Relaxed point defects in Sm2WN4 (Fddd)

Each is one defect in a periodic cell, named by the atoms that it adds and removes. Nearby atoms may have rearranged, and its site needn't be the most stable one. Unless it was free, the lattice is the bulk crystal's, which may come from another functional.

One N vacancy (N31Sm16W8, charge +1), relaxed in HSE06:
55
Lattice="0 -10.4721 0 6.6104 -5.236 6.3706 -6.6104 -5.236 6.3706" pbc="T T T"
N -0.229 -7.945 0.634
W 0.816 -9.171 1.565
Sm 0.84 -5.948 1.615
Sm 0.813 -1.919 1.567
N -0.265 -10.406 2.46
N 1.892 -7.969 2.523
N -1.459 -2.751 2.53
N 1.406 -12.964 3.829
N -3.07 -10.592 3.806
N 3.572 -10.586 3.858
N 0.31 -5.389 3.942
N -1.752 -7.852 3.959
Sm -0.89 -9.962 4.668
Sm 2.617 -8.571 4.663
Sm -4.167 -4.518 4.744
Sm -0.826 -13.766 4.771
W -4.128 -11.772 4.783
W 2.456 -11.763 4.792
Sm -4.11 -8.548 4.823
W -0.885 -6.467 4.821
Sm 2.477 -4.528 4.806
N -3.057 -12.972 5.712
N 1.382 -10.5 5.665
N 4.715 -5.357 5.693
N -1.959 -5.285 5.674
N 3.486 -12.967 5.779
N -5.151 -10.554 5.758
N -4.738 -15.599 6.981
N 1.899 -15.622 7.045
N -0.195 -13.18 7.004
N 5.197 -10.389 7.031
N -1.41 -10.324 6.987
N 3.004 -7.994 6.992
N -3.561 -7.917 7.058
Sm 4.1 -16.446 7.908
Sm -2.447 -12.356 7.936
Sm 0.855 -11.166 7.931
W 4.098 -9.189 7.943
Sm -2.498 -16.4 7.976
W 0.852 -14.39 7.975
Sm 4.155 -12.419 8.004
W -2.475 -9.138 7.962
Sm 0.793 -7.113 8.037
N -0.218 -15.6 8.912
N 1.92 -13.201 8.934
N -3.514 -10.36 8.915
N 3.06 -10.412 8.896
N -1.419 -7.924 8.909
N 1.385 -18.202 10.219
N -1.859 -13.02 10.167
N 0.218 -10.562 10.168
Sm -0.856 -19.03 11.148
W -0.818 -11.787 11.114
Sm -0.778 -15.026 11.165
N 0.245 -12.988 12.065
